Relaxed structures: P63/mmc LiO(0001) on P63/mmc MoTe2(0001)

4 cells of LiO(0001) on 3 of MoTe2(0001), with [2-1-10] along [1-100]; the film is strained by −1.0% and −1.0% in the plane and +0.2% along its normal. The learned potential PET-MAD placed the film on the substrate, for up to three pairs of terminations. DFT then relaxed up to 6 Å on each side of the interface, with the rest of the substrate held and the rest of the film rigid, and the same atoms of each slab alone.

The interface (40 Li, 12 Mo, 40 O and 24 Te atoms), relaxed in r2SCAN+rVV10:
116
Lattice="0 6.1415 0 -5.3187 -3.0708 0 0 0 60.48" pbc="T T F"
Te -3.551 -2.047 7.589
Te -1.778 1.024 7.589
Te -0.005 4.094 7.589
Mo -1.78 -1.023 9.378
Mo -3.553 2.048 9.378
Mo -0.007 2.048 9.378
Te -3.552 -2.047 11.172
Te -1.779 1.024 11.172
Te -0.006 4.094 11.172
Te -1.773 -1.024 14.65
Te -3.546 2.047 14.65
Te 0 2.047 14.65
Mo -3.546 -2.047 16.445
Mo -1.773 1.024 16.445
Mo 0 4.094 16.445
Te -1.773 -1.024 18.241
Te -3.546 2.047 18.241
Te 0 2.047 18.241
Te -3.546 -2.047 21.77
Te -1.773 1.024 21.77
Te 0 4.094 21.77
Mo -1.773 -1.024 23.565
Mo -3.546 2.047 23.565
Mo 0 2.047 23.565
Te -3.546 -2.047 25.36
Te -1.773 1.024 25.36
Te 0 4.094 25.36
Te -5.29 -1.025 28.831
Te -3.518 2.048 28.799
Te -1.745 5.117 28.834
Mo -5.262 1.037 30.615
Mo -1.771 1.042 30.616
Mo -3.52 4.063 30.618
Te -5.285 -1.026 32.388
Te -1.748 5.116 32.382
Te -3.518 2.05 32.452
Li -0.814 0.688 34.924
Li -0.81 3.76 34.921
O -1.691 -0.849 35.601
O -1.691 2.225 35.57
O -4.463 -2.381 35.708
O -4.46 0.692 35.706
Li -2.719 0.692 36.261
Li -2.72 3.76 36.256
Li -5.195 -0.845 36.461
Li -5.196 2.226 36.47
O -1.712 -0.841 37.123
O -1.715 2.228 37.093
O -4.403 -2.381 37.231
O -4.405 0.69 37.23
Li -3.481 -0.846 38.293
Li -0.859 0.69 38.277
Li -3.485 2.226 38.293
Li -0.861 3.764 38.276
O -5.276 -0.845 39.428
O -2.614 0.69 39.425
O -5.276 2.226 39.428
O -2.614 3.76 39.425
Li -4.389 -2.381 40.185
Li -1.729 -0.845 40.185
Li -4.389 0.69 40.185
Li -1.729 2.225 40.185
O -5.275 -0.846 40.954
O -2.616 0.689 40.954
O -5.275 2.225 40.954
O -2.616 3.76 40.954
Li -3.502 -0.845 42.078
Li -0.843 0.69 42.078
Li -3.502 2.225 42.078
Li -0.843 3.761 42.078
O -4.388 -2.381 43.202
O -1.729 -0.846 43.202
O -4.388 0.69 43.202
O -1.729 2.225 43.202
Li -5.275 -0.845 43.972
Li -2.616 0.69 43.972
Li -5.275 2.225 43.972
Li -2.616 3.761 43.972
O -4.388 -2.38 44.741
O -1.729 -0.845 44.741
O -4.388 0.691 44.741
O -1.729 2.226 44.741
Li -3.502 -0.845 45.865
Li -0.843 0.69 45.865
Li -3.502 2.225 45.865
Li -0.843 3.761 45.865
O -5.276 -0.845 46.99
O -2.616 0.69 46.99
O -5.276 2.226 46.99
O -2.616 3.761 46.99
Li -4.389 -2.381 47.759
Li -1.729 -0.845 47.759
Li -4.389 0.69 47.759
Li -1.729 2.225 47.759
O -5.275 -0.846 48.528
O -2.616 0.689 48.528
O -5.275 2.225 48.528
O -2.616 3.76 48.528
Li -3.515 -0.846 49.647
Li -0.829 0.691 49.639
Li -3.515 2.224 49.647
Li -0.829 3.761 49.639
O -1.746 -0.846 50.672
O -1.746 2.225 50.672
O -4.361 -2.382 50.819
O -4.361 0.688 50.819
Li -2.524 0.69 51.446
Li -2.524 3.761 51.446
Li -0.055 2.224 51.656
Li -0.055 5.295 51.656
O -1.795 -0.846 52.199
O -1.795 2.225 52.199
O -4.342 -2.382 52.346
O -4.342 0.689 52.346
Li -3.464 -0.847 52.941
Li -3.464 2.224 52.941

The strained slab of P63/mmc LiO(0001) alone (40 Li and 40 O atoms), relaxed in r2SCAN+rVV10:
80
Lattice="0 6.1415 0 -5.3187 -3.0708 0 0 0 32" pbc="T T F"
Li -0.813 0.69 6.998
Li -0.813 3.76 6.998
O -1.699 -0.846 7.581
O -1.699 2.225 7.581
O -4.468 -2.381 7.754
O -4.468 0.69 7.754
Li -2.727 0.69 8.295
Li -2.727 3.761 8.294
Li -5.183 -0.845 8.519
Li -5.183 2.225 8.518
O -1.705 -0.846 9.106
O -1.705 2.225 9.106
O -4.4 -2.381 9.277
O -4.4 0.69 9.278
Li -3.487 -0.845 10.334
Li -0.854 0.69 10.316
Li -3.487 2.226 10.334
Li -0.854 3.761 10.316
O -5.28 -0.845 11.449
O -2.616 0.69 11.445
O -5.28 2.226 11.449
O -2.616 3.761 11.445
Li -4.392 -2.38 12.207
Li -1.733 -0.845 12.207
Li -4.392 0.69 12.207
Li -1.733 2.226 12.207
O -5.279 -0.846 12.976
O -2.62 0.69 12.976
O -5.279 2.225 12.976
O -2.62 3.76 12.976
Li -3.506 -0.845 14.101
Li -0.847 0.691 14.101
Li -3.506 2.226 14.101
Li -0.847 3.761 14.101
O -4.392 -2.381 15.225
O -1.733 -0.845 15.225
O -4.392 0.69 15.225
O -1.733 2.225 15.225
Li -5.279 -0.845 15.994
Li -2.619 0.69 15.994
Li -5.279 2.226 15.994
Li -2.619 3.761 15.994
O -4.392 -2.379 16.764
O -1.733 -0.844 16.764
O -4.392 0.691 16.764
O -1.733 2.227 16.764
Li -3.506 -0.845 17.888
Li -0.846 0.691 17.888
Li -3.506 2.226 17.888
Li -0.846 3.761 17.888
O -5.279 -0.845 19.012
O -2.62 0.691 19.012
O -5.279 2.226 19.012
O -2.62 3.761 19.012
Li -4.392 -2.38 19.782
Li -1.733 -0.845 19.782
Li -4.392 0.69 19.782
Li -1.733 2.226 19.782
O -5.279 -0.846 20.551
O -2.62 0.69 20.551
O -5.279 2.225 20.551
O -2.62 3.76 20.551
Li -3.519 -0.846 21.669
Li -0.833 0.691 21.662
Li -3.519 2.225 21.669
Li -0.833 3.762 21.662
O -1.75 -0.846 22.695
O -1.75 2.225 22.695
O -4.365 -2.382 22.842
O -4.365 0.689 22.842
Li -2.528 0.691 23.468
Li -2.528 3.761 23.468
Li -0.059 2.225 23.678
Li -0.059 5.295 23.678
O -1.799 -0.845 24.222
O -1.799 2.226 24.222
O -4.346 -2.382 24.368
O -4.346 0.689 24.368
Li -3.468 -0.847 24.964
Li -3.468 2.224 24.964
